Relaxed surfaces of Ba4Ru3O10 (Cmce)

Miller indices refer to the conventional cell with roughly a = 5.8 Å, b = 13.3 Å, c = 13.1 Å. A slab's termination, or an adsorbate's site, needn't be the most stable one. Unless it was free, the lattice is the bulk crystal's, which may come from another functional.

A (111) slab (24 Ba, 60 O and 18 Ru atoms, net moment 2 μB), relaxed in r2SCAN:
102
Lattice="7.2369 0 0 2.3079 14.1362 0 0 0 29.6984" pbc="T T F"
O 3.528 3.601 7.174
O 5.325 5.512 8.156
Ba 6.963 7.773 8.159
O 1.989 8.997 8.179
Ba 6.315 0.594 8.429
O 6.369 13.279 8.406
Ba 4.342 11.543 8.459
Ru 4.546 3.626 8.562
O 9.096 11.88 9.022
O 6.777 10.264 9.078
O 6.414 3.162 9.315
O 1.537 0.149 9.376
O 3.885 1.856 9.367
O 8.062 5.811 9.546
Ba 3.226 7.013 9.528
Ru 8.763 10.05 9.711
Ru 6.134 5.108 9.877
Ru 7.244 12.132 9.864
Ru 3.372 0.088 9.985
O 4.269 4.459 10.351
O 3.336 9.836 10.401
Ba 1.731 3.205 10.499
O 5.748 7.041 10.519
O 8.2 8.399 10.67
O 5.375 12.346 10.704
O 7.658 13.982 10.734
Ru 7.65 6.653 11.331
O 8.099 11.076 11.379
Ba 5.699 9.58 11.562
O 6.913 4.835 11.745
Ba 2.878 13.055 11.68
O 2.85 0.802 11.774
Ba 5.318 2.352 11.868
O 2.168 6.304 12.004
O 0.512 1.876 12.774
O 2.953 3.336 12.976
Ba 4.538 5.831 12.966
O 7.011 7.322 13.044
Ba 2.035 9.352 13.123
Ba 6.511 12.773 13.203
O 4.105 11.271 13.342
Ru 2.262 1.538 13.478
O 4.529 8.36 13.947
O 6.815 9.953 14.086
O 4.178 1.165 14.245
Ba 0.893 4.879 14.219
O 8.897 12.439 14.23
O 3.996 13.942 14.202
O 5.673 3.771 14.454
Ru 6.451 8.108 14.745
Ru 3.779 3.097 14.846
Ru 4.931 10.164 14.848
Ru 3.414 12.224 14.952
O 1.886 2.422 15.238
O 3.38 5.029 15.449
Ba 6.667 1.311 15.479
O 5.872 6.387 15.489
O 8.203 7.899 15.473
O 3.048 10.378 15.609
O 5.336 11.969 15.749
Ru 5.296 4.656 16.215
O 5.756 9.058 16.356
Ba 3.353 7.554 16.494
Ba 7.828 10.969 16.571
Ba 3.023 0.365 16.729
O 4.602 2.858 16.716
O 2.865 13.017 16.656
O 7.045 4.315 16.916
O 7.703 14.043 17.698
Ba 2.238 3.835 17.832
O 0.65 1.365 17.943
O 4.713 5.396 17.918
Ba 6.984 7.274 18.017
Ba 4.164 10.744 18.136
O 1.765 9.25 18.316
Ru 9.455 13.67 18.368
O 2.206 6.343 18.961
O 4.486 7.986 18.991
O 8.888 11.926 19.02
Ba 5.815 2.968 19.178
O 4.114 13.269 19.201
O 6.525 10.484 19.293
O 3.283 1.721 19.364
Ru 4.185 6.104 19.709
Ru 1.417 1.064 19.824
Ru 2.618 8.193 19.83
Ru 8.335 10.274 19.983
O 6.73 0.359 20.166
Ba 6.636 13.304 20.164
O 3.691 4.323 20.301
O 6.017 6.053 20.324
O 1.143 3.029 20.38
O 3.083 10.06 20.618
O 8.003 8.444 20.673
Ru 2.978 2.585 21.156
Ba 5.52 8.784 21.238
Ba 1.237 5.607 21.267
O 3.492 7.046 21.287
O 7.868 11.322 21.517
O 2.201 0.68 21.554
Ba 2.897 12.542 21.551
O 3.865 2.71 22.621

A (010) slab (16 Ba, 40 O and 12 Ru atoms), relaxed in r2SCAN with the first 24 atoms held:
68
Lattice="5.7796 0 0 0 13.1055 0 0 0 29.5494" pbc="T T F"
O 1.564 0.475 12.936
O 4.216 0.475 12.936
O 1.326 6.078 12.936
O 4.453 6.078 12.936
Ru 2.89 1.954 13.103
O 1.445 3.276 13.08
O 4.335 3.276 13.08
Ru 0 4.599 13.103
O 2.89 8.473 14.535
O 0 11.185 14.535
Ba 0 8.011 14.622
Ba 2.89 11.648 14.622
Ba 0 1.458 14.927
Ba 2.89 5.095 14.927
O 2.89 1.92 15.014
O 0 4.632 15.014
Ru 2.89 8.507 16.446
Ru 0 11.151 16.446
O 1.445 9.829 16.47
O 4.335 9.829 16.47
O 1.564 7.028 16.613
O 4.216 7.028 16.613
O 1.326 12.631 16.613
O 4.453 12.631 16.613
O 0 8.586 7.921
O 2.89 11.073 7.921
Ba 2.89 8.337 8.139
Ba 0 11.32 8.138
Ru 0 8.456 9.826
Ru 2.89 11.203 9.826
O 1.446 9.829 9.881
O 4.334 9.829 9.881
O 1.358 7.031 9.981
O 4.422 7.031 9.981
O 1.531 12.626 9.981
O 4.248 12.626 9.981
Ba 0 1.811 11.029
O 2.89 2.042 11.046
O 0 4.51 11.046
Ba 2.89 4.742 11.029
Ru 2.89 0.036 11.435
Ru 0 6.516 11.435
O 0 8.518 11.904
O 2.89 11.14 11.904
Ba 2.89 8.372 11.954
Ba 0 11.286 11.954
Ba 2.89 1.819 17.595
O 0 1.965 17.646
O 2.89 4.588 17.646
Ba 0 4.734 17.596
Ru 2.89 6.589 18.114
Ru 0 13.069 18.114
Ba 0 8.363 18.52
O 2.89 8.595 18.503
O 0 11.063 18.503
Ba 2.89 11.294 18.52
O 1.358 0.478 19.568
O 4.422 0.478 19.568
O 1.531 6.073 19.568
O 4.248 6.073 19.568
Ru 0 1.903 19.724
O 1.446 3.276 19.669
O 4.334 3.276 19.669
Ru 2.89 4.65 19.724
Ba 2.89 1.785 21.411
Ba 0 4.768 21.411
O 0 2.033 21.629
O 2.89 4.52 21.629

A (011) slab (24 Ba, 60 O and 18 Ru atoms), relaxed in r2SCAN:
102
Lattice="5.7796 0 0 0 18.6506 0 0 0 29.3554" pbc="T T F"
O 1.319 12.925 8.127
O 4.461 12.925 8.127
O 0 10.482 8.221
Ba 2.89 10.29 8.351
Ru 2.89 13.75 8.505
Ba 0 15.674 8.849
O 0 5.638 8.906
Ba 2.89 5.892 8.915
O 1.39 18.051 8.943
O 4.389 18.051 8.943
Ba 2.89 1.569 9.116
O 0 1.822 9.074
O 1.389 8.095 9.32
O 4.39 8.095 9.32
Ru 0 12.061 9.419
O 2.89 15.212 9.508
Ru 0 0.146 9.926
Ru 0 9.493 9.927
Ru 0 6.972 10.208
O 1.332 10.883 10.497
O 4.447 10.883 10.497
O 0 13.572 10.65
O 2.89 3.749 10.683
Ba 0 3.461 11.126
O 0 17.079 11.117
Ba 2.89 17.225 11.127
O 1.448 6.072 11.196
O 4.332 6.072 11.196
O 1.317 0.895 11.393
O 4.463 0.895 11.393
Ba 2.89 8.54 11.644
Ba 2.89 12.767 11.598
O 0 8.443 11.745
Ru 2.89 5.063 12.129
Ru 0 18.614 12.594
Ba 0 15.097 12.987
O 2.89 15.259 12.953
O 1.572 4.137 13.289
O 4.207 4.137 13.289
Ba 0 10.643 13.32
O 2.89 10.376 13.429
Ba 2.89 1.567 13.511
O 1.433 17.647 13.545
O 4.347 17.647 13.545
O 2.89 6.548 13.567
Ba 0 6.424 13.671
O 0 1.286 14.044
O 1.494 12.822 13.979
O 4.285 12.822 13.979
Ru 2.89 16.695 14.467
Ru 2.89 4.83 14.679
Ru 2.89 14.152 14.676
Ru 2.89 11.652 14.873
O 1.542 15.524 15.38
O 4.238 15.524 15.38
O 0 8.316 15.462
Ba 0 3.22 15.698
O 2.89 3.113 15.795
O 1.411 10.639 15.789
O 4.369 10.639 15.789
Ba 2.89 8.054 15.889
O 2.89 17.952 15.938
Ba 0 17.771 15.963
O 1.562 5.547 16.064
O 4.217 5.547 16.064
Ba 0 13.243 16.326
O 2.89 13.065 16.398
Ru 0 9.716 16.726
Ru 2.89 4.608 17.219
O 0 1.252 17.639
Ba 2.89 1.147 17.73
Ba 2.89 15.6 17.772
O 1.318 8.827 17.968
O 4.461 8.827 17.968
O 1.486 3.615 18.161
O 4.294 3.615 18.161
Ba 0 6.182 18.23
Ba 2.89 11.121 18.195
O 0 11.211 18.186
O 2.89 5.956 18.637
O 0 14.764 18.718
O 1.304 17.473 18.904
O 4.475 17.473 18.904
Ru 0 2.682 19.164
Ru 0 0.231 19.451
Ru 0 9.534 19.455
O 2.89 13.198 19.714
Ru 0 16.212 19.989
O 1.411 1.546 20.079
O 4.368 1.546 20.079
Ba 2.89 8.114 20.226
O 0 7.858 20.292
Ba 2.89 3.758 20.428
O 0 4.056 20.399
O 1.391 10.302 20.411
O 4.389 10.302 20.411
Ba 0 12.682 20.52
Ru 2.89 14.574 20.828
Ba 2.89 18.027 21.047
O 0 17.829 21.128
O 1.295 15.339 21.289
O 4.484 15.339 21.289

A (011) slab (24 Ba, 60 O and 18 Ru atoms, net moment 1.9 μB), relaxed in r2SCAN:
102
Lattice="5.7796 0 0 0 18.6506 0 0 0 29.3554" pbc="T T F"
O 1.315 12.942 8.123
O 4.464 12.942 8.123
O 0 10.491 8.222
Ba 2.89 10.28 8.353
Ru 2.89 13.75 8.512
O 0 5.634 8.908
Ba 2.89 5.887 8.918
Ba 0 15.652 8.871
O 1.39 18.028 8.953
O 4.39 18.028 8.953
Ba 2.89 1.571 9.126
O 0 1.819 9.061
O 1.389 8.101 9.315
O 4.39 8.101 9.315
Ru 0 12.069 9.42
O 2.89 15.186 9.553
Ru 0 0.149 9.906
Ru 0 9.492 9.924
Ru 0 6.972 10.205
O 1.329 10.887 10.49
O 4.451 10.887 10.49
O 2.89 3.728 10.675
O 0 13.579 10.654
Ba 0 3.485 11.118
O 1.451 6.067 11.192
O 4.328 6.067 11.192
O 0 17.122 11.179
Ba 2.89 17.215 11.165
O 1.318 0.856 11.392
O 4.462 0.856 11.392
Ba 2.89 8.536 11.645
Ba 2.89 12.762 11.611
O 0 8.447 11.741
Ru 2.89 5.068 12.132
Ru 0 18.619 12.636
Ba 0 15.081 13.026
O 2.89 15.266 12.963
O 1.567 4.135 13.284
O 4.212 4.135 13.284
Ba 0 10.638 13.329
O 2.89 10.38 13.419
Ba 2.89 1.628 13.474
O 2.89 6.562 13.57
O 1.414 17.7 13.577
O 4.365 17.7 13.577
Ba 0 6.427 13.663
O 0 1.366 13.903
O 1.499 12.827 13.983
O 4.281 12.827 13.983
Ru 2.89 16.682 14.487
Ru 2.89 4.838 14.674
Ru 2.89 14.165 14.681
Ru 2.89 11.65 14.875
O 1.5 15.505 15.38
O 4.28 15.505 15.38
O 0 8.316 15.462
Ba 0 3.254 15.717
O 2.89 3.111 15.78
O 1.412 10.636 15.788
O 4.367 10.636 15.788
Ba 2.89 8.053 15.887
Ba 0 17.695 16.018
O 2.89 17.947 15.95
O 1.559 5.55 16.063
O 4.221 5.55 16.063
Ba 0 13.239 16.326
O 2.89 13.067 16.397
Ru 0 9.714 16.727
Ru 2.89 4.61 17.213
O 0 1.246 17.622
Ba 2.89 1.151 17.715
Ba 2.89 15.586 17.749
O 1.319 8.824 17.971
O 4.461 8.824 17.971
O 1.48 3.612 18.149
O 4.3 3.612 18.149
Ba 0 6.189 18.231
Ba 2.89 11.117 18.193
O 0 11.209 18.188
O 2.89 5.955 18.646
O 0 14.758 18.716
O 1.302 17.463 18.891
O 4.478 17.463 18.891
Ru 0 2.679 19.155
Ru 0 0.228 19.437
Ru 0 9.529 19.455
O 2.89 13.187 19.737
Ru 0 16.211 19.976
O 1.41 1.541 20.07
O 4.369 1.541 20.07
Ba 2.89 8.11 20.224
O 0 7.857 20.297
Ba 2.89 3.762 20.416
O 0 4.048 20.394
O 1.391 10.3 20.411
O 4.389 10.3 20.411
Ba 0 12.663 20.515
Ru 2.89 14.574 20.836
Ba 2.89 18.039 21.028
O 0 17.828 21.114
O 1.3 15.345 21.281
O 4.479 15.345 21.281

A (113) slab (32 Ba, 80 O and 24 Ru atoms), relaxed in r2SCAN:
136
Lattice="7.2369 0 0 -0.3133 20.6023 0 0 0 29.7698" pbc="T T F"
O 4.564 17.684 8.102
Ba 2.069 4.483 8.271
O 4.577 2.958 8.397
O 1.637 12.872 8.558
Ru 5.315 19.199 8.725
O 1.06 2.094 8.77
O 5.977 0.507 8.895
Ru 6.457 2.381 8.912
O 6.828 4.395 9.099
O 4.13 5.91 9.062
Ba 2.05 17.588 9.339
O -0.246 18.676 9.281
O 5.35 9.895 9.471
Ba 4.109 12.583 9.54
Ba 6.315 7.24 9.673
Ru 1.081 14.174 9.71
O 6.494 13.752 9.755
O 3.078 15.102 9.816
Ru 4.973 4.247 9.877
Ba 3.304 1.253 9.98
O 3.931 19.354 10.036
O 1.602 6.398 10.302
Ba 0.464 11.069 10.262
Ba 5.507 16.366 10.372
O 3.055 4.053 10.644
O 5.778 2.576 10.711
Ru 3.394 6.036 10.891
O 2.921 10.479 10.882
O 3.956 7.895 11.098
O 0.741 15.791 11.062
Ru 4.627 9.716 11.202
O 1.952 13.423 11.303
Ba 6.941 0.165 11.471
O 5.367 5.502 11.489
O 5.34 11.547 11.674
Ru 2.663 15.236 11.716
O 1.837 19.64 11.666
O 6.543 8.937 11.761
O 3.159 17.158 11.798
Ba 0.584 4.312 11.912
Ru 3.758 19.033 12.034
O 4.466 0.359 12.402
O 1.787 1.85 12.442
O 4.466 14.722 12.368
O 5.576 18.372 12.401
O 2.834 5.844 12.776
Ba 6.79 13.751 12.807
Ba 1.801 8.539 12.877
Ba 4.188 3.268 13.064
O 0.741 11.199 13.113
Ru 2.626 0.161 13.24
Ru 6.119 10.407 13.171
O 4.244 9.665 13.261
Ba 0.729 17.686 13.298
Ba 3.208 12.319 13.465
Ba 5.344 7.135 13.63
O 1.981 15.149 13.552
O 6.587 2.452 13.85
O 3.133 19.079 13.964
O 0.425 20.561 14.057
O 0.475 6.203 14.191
Ru 1.111 1.911 14.343
O 1.712 3.744 14.483
Ba 4.343 16.683 14.503
O 5.699 11.835 14.592
Ru 2.243 5.658 14.669
O 6.944 9.341 14.668
O 3.072 1.316 14.855
O 6.785 15.515 14.912
O 2.913 7.49 15.1
Ru 0.377 11.174 15.098
O 4.158 4.996 15.175
Ba 5.514 0.148 15.263
O 0.908 13.087 15.285
Ru 1.509 14.92 15.424
O 2.145 10.628 15.577
O 1.882 16.873 15.711
O 6.411 18.355 15.803
O 3.27 14.379 15.917
Ba 4.513 9.696 16.138
O 0.639 1.682 16.215
Ba 6.649 4.512 16.302
O 5.613 7.166 16.507
Ru -0.006 16.67 16.527
Ba 1.578 19.748 16.469
Ru 3.738 6.424 16.597
O 1.879 5.632 16.655
Ba 5.669 13.564 16.703
Ba 0.819 8.292 16.891
Ba 3.067 3.08 16.96
O 7.023 10.987 16.992
O 0.833 14.982 17.326
O 5.391 2.109 17.399
O 5.391 16.472 17.364
O 3.968 19.061 17.366
Ru 5.785 18.401 17.733
Ba 2.036 12.519 17.855
O 3.314 7.894 18.007
O 6.384 20.275 17.969
Ru 7.194 1.595 18.051
O 4.516 5.284 18.094
O 0.47 17.794 18.101
O 4.49 11.329 18.279
Ba 2.916 16.666 18.296
O 0.668 3.408 18.464
Ru 5.229 7.115 18.566
O 1.88 1.04 18.706
O 5.9 8.937 18.67
O 6.935 6.352 18.886
Ru 6.463 10.795 18.877
O 6.802 12.779 19.123
O 4.079 14.256 19.056
Ba 4.351 0.464 19.396
Ba 2.156 5.762 19.506
O 1.018 10.433 19.466
O 5.613 18.08 19.73
Ba 6.553 15.578 19.787
Ru 4.885 12.585 19.891
O 6.779 1.729 19.951
O 3.363 3.079 20.013
Ru 1.54 2.657 20.058
Ba 3.542 9.591 20.095
Ba 5.748 4.248 20.227
O 4.507 6.936 20.297
Ba 0.257 19.845 20.427
O 2.554 18.758 20.484
O 5.726 10.922 20.706
O 3.029 12.437 20.669
Ru 3.401 14.45 20.857
O 3.88 16.325 20.873
O 1.56 14.738 20.998
Ru 4.229 18.235 21.042
O 0.983 3.959 21.209
O 5.281 13.873 21.371
Ba 0.552 12.348 21.497
O 4.981 19.749 21.666

A (001) slab (8 Ba, 20 O and 6 Ru atoms), relaxed in r2SCAN:
34
Lattice="5.7796 0 0 2.8898 6.6349 0 0 0 28.9055" pbc="T T F"
O 4.031 4.955 8.129
O 2.76 0.394 9.198
Ba 5.73 0.461 9.238
O 5.881 3.102 9.155
Ru 5.5 4.93 9.217
Ba 2.81 3.133 9.857
O 7.143 5.21 10.595
O 4.476 5.172 10.817
Ru 2.938 0 11.169
O 4.267 1.5 11.589
O 1.596 1.463 11.706
Ba 5.85 3.486 12.709
Ba 2.937 6.195 12.97
Ru 2.982 1.646 13.12
O 2.957 3.57 13.063
O 5.906 6.201 13.2
O 4.49 1.662 14.389
O 1.6 1.662 14.515
O 3.016 6.201 15.704
Ru 5.872 1.646 15.783
O 5.846 3.57 15.841
Ba 5.827 6.195 15.934
Ba 2.96 3.486 16.195
O 4.485 1.464 17.197
O 1.377 1.499 17.315
Ru 0.047 0 17.735
O 7.364 5.173 18.088
O 4.251 5.209 18.309
Ba 5.698 3.133 19.047
O 5.646 0.394 19.705
Ba 2.838 0.461 19.665
O 2.989 3.102 19.749
Ru 2.608 4.929 19.687
O 6.918 4.953 20.775

A (112) slab (24 Ba, 60 O and 18 Ru atoms), relaxed in r2SCAN with the first 37 atoms held:
102
Lattice="7.2369 0 0 -2.6212 16.8542 0 0 0 29.1239" pbc="T T F"
O 2.865 8.981 12.386
O 2.21 2.078 12.517
O 1.795 5.032 12.814
Ba 5.358 10.429 12.927
O -1.565 15.295 12.983
O 4.507 3.551 13.135
Ba 4.204 6.483 13.143
Ru 4.13 1.594 13.202
O 0.91 16.593 13.393
O -0.327 12.853 13.563
Ru 0.355 14.726 13.599
O 0.514 9.688 13.668
O 5.883 1.141 13.817
Ru 2.621 3.527 13.92
O -0.64 5.913 14.023
Ru 2.266 9.182 14.24
O 2.107 14.22 14.172
O 2.949 11.055 14.277
O 1.711 7.315 14.446
Ru 1.112 5.46 14.637
Ba 1.038 0.571 14.696
O 0.736 3.503 14.704
O 4.186 8.614 14.856
Ba 4.5 13.479 14.913
O 3.448 2.022 15.026
O 3.032 4.976 15.322
O -0.244 14.927 15.453
Ba 5.523 3.866 15.819
O -1.576 11.051 15.792
Ba 0.874 12.216 15.914
Ba -0.56 8.36 16.046
Ru 3.775 10.288 15.98
Ba 2.027 16.71 16.141
O 1.89 9.526 16.167
O 0.557 5.649 16.506
O 4.518 15.6 16.638
O 6.724 1.7 16.934
Ba 2.046 6.703 8.241
O -1.793 12.183 8.371
O 4.464 5.278 8.583
O 4.13 8.271 8.721
O 5.715 2.823 8.85
Ba 0.494 13.602 8.99
Ru 6.344 4.757 9.136
O -0.404 6.769 9.067
Ba -0.926 9.703 9.068
O 0.928 4.341 9.232
O 1.846 16.668 9.171
Ru 5.516 1.189 9.625
O 2.891 13.095 9.696
Ru 4.947 6.779 9.821
O 1.607 9.058 9.842
Ru 4.645 12.492 10.018
O -1.812 14.368 10.151
O 4.038 10.653 10.374
Ru 3.401 8.78 10.481
O 7.025 0.764 10.592
Ba 3.235 3.935 10.555
O 3.028 6.783 10.613
O -0.632 11.907 10.765
O 5.687 5.22 10.909
Ba -0.421 16.801 10.938
O 4.475 1.616 11.182
O 5.363 8.324 11.17
O 0.749 14.374 11.592
Ba 3.215 15.339 11.745
Ba 0.581 7.31 11.804
Ba 1.834 11.62 11.937
Ru -1.105 13.596 11.865
O 4.285 12.88 12.098
Ba -0.293 3.215 12.179
Ba 3.064 7.117 16.98
O 3.33 12.012 17.066
O 2.169 0.249 17.279
Ru -0.768 15.064 17.342
Ba 1.783 3.254 17.441
O -1.392 13.241 17.479
O 5.377 6.333 17.703
O 4.565 9.49 17.686
Ru 5.245 11.378 17.776
O 1.011 14.81 17.997
Ru 0.258 0.131 18.067
O -0.267 10.759 18.275
O 6.473 3.986 18.373
Ru -0.045 5.857 18.36
O 0.696 7.734 18.409
Ru 5.997 2.083 18.723
Ba 3.531 14.034 18.799
O 5.653 0.027 18.9
O 1.96 5.456 18.998
Ba 2.182 10.164 18.973
O 4.201 2.512 19.051
O -1.535 15.481 19.137
O 0.604 1.583 19.317
O 4.491 11.56 19.508
Ba 3.165 0.123 19.678
Ba 4.463 5.136 19.87
Ba 5.787 8.868 19.933
O 3.395 7.65 20.038
Ru 1.547 7.213 20.088
O -0.439 6.333 20.177
O 1.001 8.703 20.999

A (223) slab (40 Ba, 100 O and 30 Ru atoms), relaxed in r2SCAN with the first 73 atoms held:
170
Lattice="7.2369 0 0 -0.3133 30.6548 0 0 0 28.7192" pbc="T T F"
O 4.685 3.26 11.99
O 2.865 10.908 12.014
O 0.91 18.587 11.99
Ru 0 22.411 12.002
O 6.327 26.236 12.014
O 3.261 20.033 12.221
O 1.565 27.578 12.246
Ba 6.957 5.119 12.431
Ba 5.358 12.416 12.356
Ru 0.355 16.765 12.445
Ru 5.728 24.423 12.453
O 6.909 14.904 12.66
Ba 5.803 0.635 12.81
O 5.351 22.493 12.783
O 3.04 30.118 12.846
O 1.795 7.053 12.969
O 2.21 4.086 13.073
Ba 4.204 8.535 13.1
O 2.107 16.34 13.08
Ru 1.154 29.388 13.135
O 0.514 11.782 13.19
Ba 5.654 19.587 13.169
O 0.411 24.036 13.197
O 0.826 21.069 13.3
O 6.505 28.658 13.423
O 4.507 5.628 13.487
Ba 4.056 27.486 13.459
O 2.949 13.218 13.609
Ru 4.13 3.698 13.816
Ru 2.266 11.357 13.825
Ba 2.902 23.003 13.839
Ba 4.5 15.705 13.914
O 1.056 0.544 14.023
O 6.597 8.089 14.049
O 3.532 1.886 14.255
Ru 2.621 5.71 14.267
O 1.711 9.534 14.28
O 6.993 17.213 14.255
O 5.173 24.862 14.28
O 5.883 3.332 14.486
O 4.186 10.876 14.512
Ba 0.429 26.37 14.621
Ru 2.976 0.064 14.71
Ru 1.112 7.722 14.719
Ba 2.027 19.072 14.696
O 1.98 28.857 14.925
O 0.736 5.792 15.048
O 5.661 13.417 15.112
Ba 0.874 14.589 15.075
O 4.103 21.006 15.234
O 4.518 18.039 15.338
O 4.415 30.294 15.345
Ba 1.038 2.885 15.434
Ru 3.775 12.687 15.4
Ba 6.512 22.489 15.366
O 3.032 7.335 15.462
O 2.822 25.735 15.455
O 3.448 4.367 15.566
Ba 6.677 10.785 15.725
O 1.89 11.957 15.688
O 6.815 19.582 15.752
O 5.257 27.171 15.875
Ba 5.523 6.301 16.104
Ru 6.438 17.652 16.081
Ru 4.574 25.31 16.09
Ba 6.808 29.659 16.179
O 3.364 14.497 16.288
O 1.668 22.042 16.314
O 2.378 0.512 16.52
O 0.557 8.161 16.545
O 5.839 15.839 16.52
Ru 4.929 19.664 16.533
O 4.019 23.488 16.545
O 3.55 14.416 7.859
Ba 2.041 8.135 8.217
O 4.087 9.833 8.455
O 4.491 6.821 8.75
Ba 6.34 11.258 8.684
O 6.765 8.377 8.958
O 5.31 16.11 9.18
Ru 4.515 14.193 9.267
Ru 6.393 6.33 9.384
O 1.547 10.648 9.544
Ba 6.978 18.419 9.546
O 5.823 4.473 9.562
O 1.008 6.048 9.588
Ru 4.956 8.487 9.735
O 3.83 12.346 9.765
O 2.032 19.668 9.777
O 0.463 27.551 9.844
O 6.385 13.62 9.958
O 4.373 1.306 10.093
Ru 3.368 10.531 10.158
Ru 5.483 2.726 10.303
Ba 2.751 29.088 10.275
Ba 4.339 22.095 10.45
O 3.082 8.531 10.552
O 0.789 16.189 10.569
Ba 3.19 17.415 10.742
O 6.399 23.744 10.727
Ru 6.1 15.455 10.814
Ba 3.336 5.621 10.873
O 5.371 10.191 10.867
O 6.762 20.725 10.856
Ba 1.356 25.208 10.874
O 5.758 7.123 11.031
O 5.112 28.545 11.019
O 7.171 2.633 11.126
Ba 1.728 13.528 11.199
O 4.237 14.747 11.174
O 1.884 22.32 11.175
O 0.409 29.936 11.343
Ru 6.881 28.06 11.439
Ru 1.511 20.398 11.478
Ba 0.588 9.151 11.698
O 5.692 17.279 11.715
Ba 2.185 1.772 11.776
O 3.921 24.612 11.799
O 1.01 17.463 16.74
Ba 3.061 9.676 16.825
O 6.472 24.787 16.818
Ba 4.621 2.239 16.855
Ru 5.263 14.023 17.049
Ru 3.418 21.675 17.056
O 4.566 12.138 17.197
Ba 3.197 28.516 17.317
O 3.045 19.753 17.357
O 0.683 27.298 17.359
O 6.654 4.282 17.525
O 5.383 9.009 17.64
O 6.991 13.475 17.608
O 7.115 1.236 17.699
Ba 3.573 16.849 17.665
O 5.403 21.348 17.679
Ru 6.059 26.604 17.724
Ba 1.747 5.916 17.805
O 5.761 18.329 17.807
Ba 1.735 24.647 17.788
O 2.072 2.836 18.034
O 4.129 25.881 17.966
Ba 0.59 19.974 18.086
O 0.697 10.481 18.152
Ru 1.86 0.825 18.365
Ru -0.049 8.612 18.359
Ba 2.202 12.983 18.41
O 6.454 6.752 18.629
O 5.769 28.433 18.575
O 4.525 14.433 18.742
O 1.104 29.659 18.709
Ru 0.167 2.933 18.842
O 2.894 22.399 18.758
O 3.66 0.691 19.009
O 1.958 8.302 19.042
Ba 5.185 23.651 18.993
Ru 5.988 4.888 19.244
Ru 0.397 27.861 19.268
O 6.83 25.944 19.365
O 4.207 5.407 19.524
Ba 5.796 11.803 19.507
O 5.53 2.9 19.661
O 3.397 10.622 19.765
Ba 6.064 0.119 19.864
O 0.584 4.591 19.884
Ru 1.549 10.191 19.884
O 1.038 1.529 20.033
Ba 4.47 8.095 19.952
O 6.805 9.328 20.098
Ba 3.093 3.139 20.396
O 1.004 11.788 20.592
O 1.34 27.661 20.696

A (041) slab (32 Ba, 80 O and 24 Ru atoms, net moment 4 μB), relaxed in r2SCAN with the first 77 atoms held:
136
Lattice="5.7796 0 0 2.8898 27.0378 0 0 0 31.4604" pbc="T T F"
O 1.564 2.451 12.223
O 4.216 2.451 12.223
Ba 5.78 20.444 12.505
Ru 2.89 22.314 12.514
Ba 5.78 24.183 12.523
O 2.89 24.371 12.456
O 2.89 20.256 12.572
O 4.453 15.138 12.805
O 7.106 15.138 12.805
Ba 2.89 7.419 13.02
Ru 5.78 13.663 13.006
O 5.78 6.992 13.218
Ba 2.89 17.601 13.225
O 5.78 17.798 13.194
O 1.445 12.387 13.354
O 4.335 12.387 13.354
Ru 2.89 11.099 13.655
Ba 5.78 3.893 13.912
O 2.89 4.363 13.883
Ru 5.78 15.961 14.122
O 4.216 22.216 14.065
O 7.343 22.216 14.065
O 1.564 9.706 14.18
O 4.216 9.706 14.18
Ba 2.89 0.991 14.332
O 5.78 0.522 14.361
Ru 2.89 20.823 14.589
O 4.335 19.535 14.891
O 7.225 19.535 14.891
O 5.78 14.124 15.05
Ba 2.89 14.321 15.02
O 5.78 24.93 15.027
Ru 5.78 18.26 15.238
Ba 2.89 24.504 15.225
O 4.453 16.784 15.44
O 7.106 16.784 15.44
Ba 5.78 7.739 15.721
Ru 2.89 9.609 15.73
Ba 5.78 11.478 15.739
O 2.89 11.666 15.672
O 2.89 7.551 15.788
O 1.326 2.433 16.021
O 4.453 2.433 16.021
Ru 5.78 0.958 16.222
Ba 5.78 21.752 16.236
Ba 2.89 4.896 16.441
O 5.78 5.094 16.41
O 2.89 21.325 16.434
O 4.335 26.72 16.57
O 7.225 26.72 16.57
Ru 5.78 25.432 16.871
Ba 2.89 18.226 17.128
O 5.78 18.696 17.099
Ru 5.78 3.256 17.338
O 1.564 9.511 17.281
O 4.216 9.511 17.281
O 4.453 24.039 17.396
O 7.106 24.039 17.396
Ba 5.78 15.324 17.548
O 2.89 14.855 17.577
Ru 2.89 8.118 17.805
O 1.445 6.831 18.107
O 4.335 6.831 18.107
Ba 2.89 1.616 18.236
O 5.78 12.226 18.243
O 5.78 1.419 18.266
Ba 2.89 11.799 18.441
Ru 5.78 5.555 18.454
O 1.326 4.08 18.656
O 4.453 4.08 18.656
Ba 2.89 22.072 18.937
Ru 5.78 23.942 18.946
O 5.78 25.999 18.888
O 5.78 21.884 19.004
Ba 2.89 25.811 18.955
O 4.216 16.766 19.237
O 7.343 16.766 19.237
O 5.78 7.268 7.591
O 5.78 25.848 7.967
Ba 2.89 26.136 8.106
O 2.89 23.433 8.58
Ba 5.78 23.243 8.843
Ru 5.78 7.654 9.277
Ba 2.89 6.127 9.457
O 1.52 0.818 9.587
O 4.26 0.818 9.587
Ru 5.78 26.435 9.782
O 2.89 3.52 9.976
Ba 5.78 3.157 10.098
O 4.341 25.123 10.168
O 7.219 25.123 10.168
Ru 2.89 23.781 10.456
O 1.314 7.949 10.751
O 4.465 7.949 10.751
Ru 2.89 1.663 10.868
O 4.245 22.444 10.972
O 7.314 22.444 10.972
O 5.78 13.135 11.192
Ba 2.89 13.389 11.295
Ru 5.78 6.553 11.379
O 1.44 5.201 11.57
O 4.339 5.201 11.57
O 2.89 10.672 11.821
O 5.78 26.88 11.812
Ba 2.89 26.997 11.849
Ba 5.78 10.235 11.946
Ru 2.89 3.933 12.004
Ru 2.89 15.259 19.412
Ba 5.78 9.172 19.527
O 2.89 8.545 19.636
Ba 5.78 19.198 19.62
O 2.89 19.325 19.65
O 4.306 14.018 19.803
O 7.254 14.018 19.803
Ba 2.89 5.847 20.158
Ru 5.78 12.597 20.179
O 5.78 6.041 20.27
O 1.346 11.357 20.536
O 4.434 11.357 20.536
O 4.433 23.809 20.474
O 7.127 23.809 20.474
Ru 2.89 17.545 20.589
Ru 5.78 22.451 21.002
O 4.32 21.096 21.288
O 7.239 21.096 21.288
O 2.89 15.769 21.431
Ba 5.78 15.837 21.423
Ru 2.89 19.806 21.704
Ba 2.89 12.932 21.933
O 4.252 18.377 21.884
O 7.307 18.377 21.884
O 5.78 13.338 21.996
Ba 2.89 22.998 22.595
O 5.78 22.787 22.882
Ba 5.78 20.094 23.346
O 2.89 20.385 23.512
